Relaxed structures: P6/mmm AlB2(0001) on P42/mnm SnO2(100)

10 cells of AlB2(0001) on 5 of SnO2(100), with [14-50] along [012]; the film is strained by +1.7% and −3.1% in the plane and +0.4% along its normal. The learned potential PET-MAD placed the film on the substrate, for up to three pairs of terminations. DFT then relaxed up to 6 Å on each side of the interface, with the rest of the substrate held and the rest of the film rigid, and the same atoms of each slab alone.

The interface (40 Al, 80 B, 80 O and 40 Sn atoms), relaxed in r2SCAN+rVV10:
240
Lattice="-6.4097 4.7519 0 -3.2048 -9.5039 0 0 0 46.08" pbc="T T F"
O -3.206 -7.779 6.665
O -6.411 -3.027 6.665
O -3.206 -3.027 6.665
O -6.41 1.725 6.665
O -3.206 1.725 6.665
Sn -4.808 -7.183 7.7
Sn -8.013 -2.431 7.7
Sn -4.808 -2.431 7.7
Sn -1.603 -2.431 7.7
Sn -4.808 2.321 7.7
O -6.41 -6.079 8.559
O -3.205 -6.079 8.559
O -6.41 -1.327 8.559
O -3.205 -1.327 8.559
O -6.41 3.425 8.559
O -8.013 -3.779 9.217
O -4.809 -3.779 9.217
O -1.604 -3.779 9.217
O -4.809 0.973 9.217
O -1.604 0.973 9.217
Sn -3.206 -9.499 10.101
Sn -6.411 -4.747 10.101
Sn -3.206 -4.747 10.101
Sn -6.411 0.005 10.101
Sn -3.206 0.005 10.101
O -8.013 -5.681 11.009
O -4.809 -5.681 11.009
O -8.013 -0.93 11.009
O -4.809 -0.93 11.009
O -1.604 -0.93 11.009
O -3.205 -8.053 11.56
O -6.41 -3.301 11.56
O -3.205 -3.301 11.56
O -6.41 1.451 11.56
O -3.205 1.451 11.56
Sn -4.807 -7.128 12.473
Sn -8.012 -2.376 12.473
Sn -4.807 -2.376 12.473
Sn -1.602 -2.376 12.473
Sn -4.807 2.376 12.473
O -6.41 -6.204 13.397
O -3.205 -6.204 13.397
O -6.41 -1.452 13.397
O -3.205 -1.452 13.397
O -6.41 3.3 13.397
O -8.012 -3.828 13.926
O -4.807 -3.828 13.926
O -1.602 -3.828 13.926
O -4.807 0.923 13.926
O -1.602 0.924 13.926
Sn -6.41 -4.752 14.849
Sn -3.205 -4.752 14.849
Sn -6.41 0 14.849
Sn -3.205 0 14.849
Sn 0 0 14.849
O -8.012 -5.676 15.773
O -4.807 -5.676 15.773
O -8.012 -0.924 15.773
O -4.807 -0.923 15.773
O -1.602 -0.923 15.773
O -3.205 -8.052 16.302
O -6.41 -3.299 16.302
O -3.205 -3.3 16.302
O -6.41 1.452 16.302
O -3.205 1.452 16.302
Sn -4.807 -7.128 17.225
Sn -8.012 -2.376 17.225
Sn -4.807 -2.376 17.225
Sn -1.602 -2.376 17.225
Sn -4.807 2.376 17.225
O -6.41 -6.204 18.149
O -3.205 -6.204 18.149
O -6.41 -1.452 18.149
O -3.205 -1.452 18.149
O -6.41 3.3 18.149
O -8.012 -3.828 18.678
O -4.807 -3.828 18.678
O -1.602 -3.828 18.678
O -4.807 0.923 18.678
O -1.602 0.924 18.678
Sn -6.41 -4.752 19.601
Sn -3.205 -4.752 19.601
Sn -6.41 0 19.601
Sn -3.205 0 19.601
Sn 0 0 19.601
O -8.012 -5.673 20.522
O -4.808 -5.673 20.518
O -8.011 -0.924 20.519
O -4.806 -0.924 20.523
O -1.602 -0.924 20.523
O -3.204 -8.063 21.063
O -6.407 -3.319 21.072
O -3.203 -3.321 21.075
O -6.409 1.436 21.072
O -3.204 1.442 21.065
Sn -4.806 -7.116 21.957
Sn -8.011 -2.372 21.959
Sn -4.805 -2.373 21.967
Sn -1.6 -2.373 21.967
Sn -4.804 2.387 21.963
O -6.406 -6.178 22.893
O -3.203 -6.172 22.872
O -6.41 -1.43 22.88
O -3.201 -1.43 22.885
O -6.409 3.323 22.888
O -1.599 -3.751 23.509
O -8.017 -3.741 23.499
O -4.803 -3.745 23.514
O -4.797 1.004 23.485
O -1.588 1.01 23.481
Sn -3.205 -9.485 24.389
Sn -3.199 -4.755 24.391
Sn -6.416 -4.735 24.405
Sn -6.394 0.008 24.382
Sn -3.188 0.026 24.379
O -5.205 -6.495 27.036
O -6.783 -2.754 27.127
O -1.54 -1.972 27.096
O -5.1 1.903 27.089
O -4.427 -1.011 27.198
Al -4.145 -7.97 27.636
Al -2.665 -0.593 27.643
Al -6.265 3.275 27.618
Al -4.168 -5.139 27.702
Al -7.995 -1.487 27.723
Al -7.802 -4.154 27.765
Al -1.915 -3.599 27.805
Al -5.064 -2.631 27.759
Al -5.615 0.276 27.774
Al -3.585 2.618 27.774
B -5.378 -4.169 29.732
B -0.897 -0.356 29.743
B -6.677 1.533 29.744
B -3.579 -8.269 29.821
B -4.73 -7.026 29.821
B -7.617 -6.062 29.768
B -2.509 -5.115 29.777
B -7.086 -4.461 29.829
B -8.264 -3.208 29.792
B -3.15 -2.264 29.783
B -6.027 -1.305 29.791
B -2.611 -0.677 29.821
B -3.783 0.589 29.758
B -3.238 2.176 29.831
B -6.137 3.128 29.796
B -4.213 -5.43 29.864
B -1.978 -3.522 29.9
B -4.856 -2.564 29.874
B -7.735 -1.607 29.868
B -5.476 0.284 29.877
Al -3.037 -6.699 31.301
Al -5.92 -5.736 31.291
Al -8.808 -4.8 31.274
Al -3.692 -3.837 31.299
Al -6.563 -2.891 31.3
Al -1.426 -1.924 31.286
Al -4.302 -0.98 31.299
Al -7.188 -0.029 31.305
Al -2.072 0.895 31.287
Al -4.952 1.869 31.289
B -3.561 -8.27 32.985
B -4.742 -7.013 32.983
B -7.627 -6.063 32.983
B -4.202 -5.418 32.985
B -2.499 -5.112 32.983
B -7.086 -4.468 32.985
B -5.383 -4.162 32.983
B -1.959 -3.518 32.985
B -8.267 -3.211 32.983
B -4.843 -2.567 32.985
B -3.14 -2.261 32.983
B -7.727 -1.617 32.985
B -6.024 -1.311 32.983
B -2.6 -0.666 32.985
B -0.896 -0.36 32.983
B -5.484 0.284 32.985
B -3.781 0.59 32.983
B -6.665 1.54 32.983
B -3.241 2.185 32.985
B -6.125 3.135 32.985
Al -3.028 -6.691 34.623
Al -5.913 -5.741 34.623
Al -8.797 -4.79 34.623
Al -3.669 -3.84 34.623
Al -6.554 -2.889 34.623
Al -1.426 -1.939 34.623
Al -4.31 -0.989 34.623
Al -7.195 -0.038 34.623
Al -2.067 0.912 34.623
Al -4.951 1.863 34.623
B -3.553 -8.271 36.224
B -4.733 -7.016 36.223
B -7.617 -6.065 36.223
B -4.194 -5.42 36.224
B -2.489 -5.115 36.223
B -7.079 -4.47 36.224
B -5.374 -4.165 36.223
B -1.951 -3.52 36.224
B -8.258 -3.214 36.223
B -4.835 -2.569 36.224
B -3.13 -2.264 36.223
B -7.72 -1.619 36.224
B -6.015 -1.313 36.223
B -2.592 -0.668 36.224
B -0.887 -0.363 36.223
B -5.476 0.282 36.224
B -3.771 0.587 36.223
B -6.656 1.538 36.223
B -3.233 2.183 36.224
B -6.117 3.133 36.224
Al -3.015 -6.693 37.965
Al -5.9 -5.742 37.965
Al -8.784 -4.792 37.965
Al -3.656 -3.842 37.965
Al -6.541 -2.891 37.965
Al -1.413 -1.941 37.965
Al -4.297 -0.99 37.965
Al -7.182 -0.04 37.965
Al -2.054 0.91 37.965
Al -4.938 1.861 37.965
B -3.543 -8.273 39.477
B -4.72 -7.011 39.476
B -7.605 -6.06 39.476
B -4.184 -5.422 39.477
B -2.477 -5.11 39.476
B -7.068 -4.472 39.477
B -5.361 -4.159 39.476
B -1.94 -3.521 39.477
B -8.246 -3.209 39.476
B -4.825 -2.571 39.477
B -3.118 -2.259 39.476
B -7.709 -1.62 39.477
B -6.002 -1.308 39.476
B -2.581 -0.67 39.477
B -0.875 -0.358 39.476
B -5.466 0.28 39.477
B -3.759 0.593 39.476
B -6.643 1.543 39.476
B -3.222 2.181 39.477
B -6.107 3.132 39.477

The strained slab of P6/mmm AlB2(0001) alone (40 Al and 80 B atoms), relaxed in r2SCAN+rVV10:
120
Lattice="-6.4097 4.7519 0 -3.2048 -9.5039 0 0 0 25.6" pbc="T T F"
Al -3.349 -4.925 6.918
Al -5.486 -3.393 6.871
Al -3.087 -2.126 6.943
Al -7.641 -1.784 6.942
Al -5.247 -0.544 6.882
Al -7.326 1.052 6.897
Al -3.674 -7.715 6.981
Al -7.75 -4.738 6.994
Al -0.64 -0.939 6.965
Al -2.972 0.818 7.016
B -7.591 -6.055 8.918
B -8.235 -3.216 8.935
B -2.572 -0.669 8.944
B -3.216 2.176 8.916
B -4.705 -7.023 8.961
B -4.164 -5.423 8.973
B -2.461 -5.116 9.014
B -7.047 -4.466 9.025
B -5.336 -4.15 9.001
B -1.94 -3.52 8.987
B -4.813 -2.565 8.982
B -5.996 -1.311 8.982
B -5.47 0.273 8.996
B -3.758 0.585 9.019
B -6.644 1.54 8.979
B -6.104 3.14 8.967
B -3.535 -8.273 9.076
B -3.11 -2.256 9.075
B -7.698 -1.629 9.075
B -0.861 -0.358 9.064
Al -5.897 -5.754 10.438
Al -4.911 1.873 10.437
Al -3.012 -6.685 10.505
Al -8.75 -4.814 10.493
Al -3.655 -3.847 10.506
Al -6.523 -2.893 10.504
Al -1.388 -1.948 10.501
Al -4.285 -0.986 10.506
Al -7.155 -0.033 10.505
Al -2.057 0.935 10.493
B -3.534 -8.27 12.171
B -4.715 -7.014 12.169
B -7.599 -6.063 12.169
B -4.175 -5.419 12.171
B -2.472 -5.113 12.169
B -7.059 -4.469 12.171
B -5.356 -4.162 12.169
B -1.932 -3.518 12.171
B -8.24 -3.212 12.169
B -4.816 -2.568 12.171
B -3.113 -2.262 12.169
B -7.7 -1.618 12.171
B -5.997 -1.311 12.169
B -2.573 -0.667 12.171
B -0.869 -0.361 12.169
B -5.457 0.283 12.171
B -3.754 0.589 12.169
B -6.638 1.54 12.169
B -3.213 2.184 12.171
B -6.098 3.134 12.171
Al -3.001 -6.692 13.809
Al -5.886 -5.741 13.809
Al -8.77 -4.791 13.809
Al -3.642 -3.841 13.809
Al -6.527 -2.89 13.809
Al -1.399 -1.94 13.809
Al -4.283 -0.989 13.809
Al -7.168 -0.039 13.809
Al -2.04 0.911 13.809
Al -4.924 1.862 13.809
B -3.526 -8.272 15.41
B -4.706 -7.016 15.409
B -7.59 -6.066 15.409
B -4.167 -5.421 15.41
B -2.462 -5.116 15.409
B -7.051 -4.471 15.41
B -5.347 -4.165 15.409
B -1.924 -3.52 15.41
B -8.231 -3.215 15.409
B -4.808 -2.57 15.41
B -3.103 -2.264 15.409
B -7.692 -1.619 15.41
B -5.988 -1.314 15.409
B -2.565 -0.669 15.41
B -0.86 -0.364 15.409
B -5.449 0.281 15.41
B -3.744 0.587 15.409
B -6.629 1.537 15.409
B -3.206 2.182 15.41
B -6.09 3.132 15.41
Al -2.988 -6.693 17.151
Al -5.873 -5.743 17.151
Al -8.757 -4.793 17.151
Al -3.629 -3.842 17.151
Al -6.513 -2.892 17.151
Al -1.386 -1.942 17.151
Al -4.27 -0.991 17.151
Al -7.154 -0.041 17.151
Al -2.027 0.91 17.151
Al -4.911 1.86 17.151
B -3.516 -8.274 18.663
B -4.693 -7.011 18.662
B -7.578 -6.061 18.662
B -4.157 -5.423 18.663
B -2.45 -5.11 18.662
B -7.041 -4.472 18.663
B -5.334 -4.16 18.662
B -1.913 -3.522 18.663
B -8.219 -3.21 18.662
B -4.798 -2.572 18.663
B -3.091 -2.259 18.662
B -7.682 -1.621 18.663
B -5.975 -1.309 18.662
B -2.554 -0.671 18.663
B -0.848 -0.358 18.662
B -5.439 0.28 18.663
B -3.732 0.592 18.662
B -6.616 1.542 18.662
B -3.195 2.18 18.663
B -6.08 3.131 18.663
